Relaxed structures: Cmc21 BaZnF4(010) on P42/mnm TiO2(110)

3 cells of BaZnF4(010) on 4 of TiO2(110), with [001] along [001]; the film is strained by +2.7% and +2.6% in the plane and −2.2% along its normal. The learned potential PET-MAD placed the film on the substrate, for up to three pairs of terminations. DFT then relaxed up to 6 Å on each side of the interface, with the rest of the substrate held and the rest of the film rigid, and the same atoms of each slab alone.

The strained slab of Cmc21 BaZnF4(010) alone (18 Ba, 72 F and 18 Zn atoms), relaxed in r2SCAN+rVV10:
108
Lattice="5.9148 0 0 0 12.9754 0 0 0 33.6" pbc="T T F"
F 0.335 2.145 7.026
F 0.335 6.47 7.026
F 0.335 10.794 7.026
F 3.376 2.144 7.506
F 3.375 6.469 7.506
F 3.375 10.794 7.506
Ba 4.836 4.306 7.974
Ba 4.837 8.631 7.974
Ba 4.836 12.957 7.973
Zn 1.66 2.144 8.421
Zn 1.66 6.469 8.421
Zn 1.66 10.794 8.421
F 1.56 4.307 8.702
F 1.56 8.632 8.703
F 1.56 12.957 8.7
F 5.699 2.142 9.503
F 5.7 6.467 9.503
F 5.699 10.793 9.503
F 2.653 2.145 10.151
F 2.653 6.47 10.151
F 2.653 10.796 10.151
F 4.445 4.305 10.807
F 4.445 8.631 10.807
F 4.444 12.956 10.807
Zn 4.514 2.144 11.059
Zn 4.513 6.469 11.059
Zn 4.513 10.794 11.059
Ba 1.77 4.307 11.779
Ba 1.769 8.632 11.777
Ba 1.771 12.957 11.78
F 0.2 2.15 12.192
F 0.2 6.475 12.192
F 0.2 10.8 12.192
F 3.308 2.133 12.608
F 3.308 6.458 12.608
F 3.308 10.783 12.608
F 0.352 4.289 13.985
F 0.352 8.614 13.985
F 0.352 12.939 13.985
F 3.159 4.314 14.405
F 3.159 8.639 14.405
F 3.159 12.964 14.405
Ba 4.742 2.138 14.785
Ba 4.742 6.463 14.785
Ba 4.742 10.788 14.785
Zn 1.56 4.288 15.546
Zn 1.56 8.613 15.546
Zn 1.56 12.938 15.546
F 1.479 2.136 15.748
F 1.479 6.461 15.748
F 1.479 10.786 15.748
F 5.577 4.295 16.412
F 5.577 8.62 16.412
F 5.577 12.945 16.412
F 2.621 4.29 17.19
F 2.621 8.615 17.19
F 2.621 12.94 17.19
F 4.438 2.137 17.854
F 4.438 6.462 17.854
F 4.438 10.787 17.854
Zn 4.518 4.293 18.057
Zn 4.518 8.618 18.057
Zn 4.518 12.943 18.057
Ba 1.786 2.14 18.816
Ba 1.786 6.465 18.816
Ba 1.786 10.79 18.816
F 0.2 4.312 19.2
F 0.2 8.637 19.2
F 0.2 12.963 19.2
F 3.308 4.296 19.616
F 3.308 8.621 19.616
F 3.308 12.946 19.616
F 0.352 2.127 20.993
F 0.352 6.452 20.993
F 0.352 10.777 20.993
F 3.159 2.151 21.413
F 3.159 6.476 21.413
F 3.159 10.802 21.413
Ba 4.742 4.3 21.793
Ba 4.742 8.625 21.793
Ba 4.742 12.95 21.793
Zn 1.558 2.138 22.546
Zn 1.558 6.463 22.546
Zn 1.558 10.788 22.546
F 1.485 4.303 22.772
F 1.485 8.628 22.772
F 1.485 12.953 22.772
F 5.606 2.14 23.45
F 5.606 6.465 23.45
F 5.606 10.79 23.45
F 2.743 2.135 24.101
F 2.743 6.461 24.101
F 2.743 10.786 24.101
F 4.526 4.302 24.906
F 4.526 8.627 24.906
F 4.526 12.953 24.906
Zn 4.631 2.138 25.191
Zn 4.631 6.463 25.191
Zn 4.631 10.788 25.191
Ba 1.894 4.302 25.635
Ba 1.894 8.627 25.635
Ba 1.894 12.953 25.635
F 0.43 2.138 26.106
F 0.43 6.463 26.106
F 0.43 10.788 26.106
F 3.295 2.139 26.583
F 3.295 6.464 26.583
F 3.295 10.79 26.583
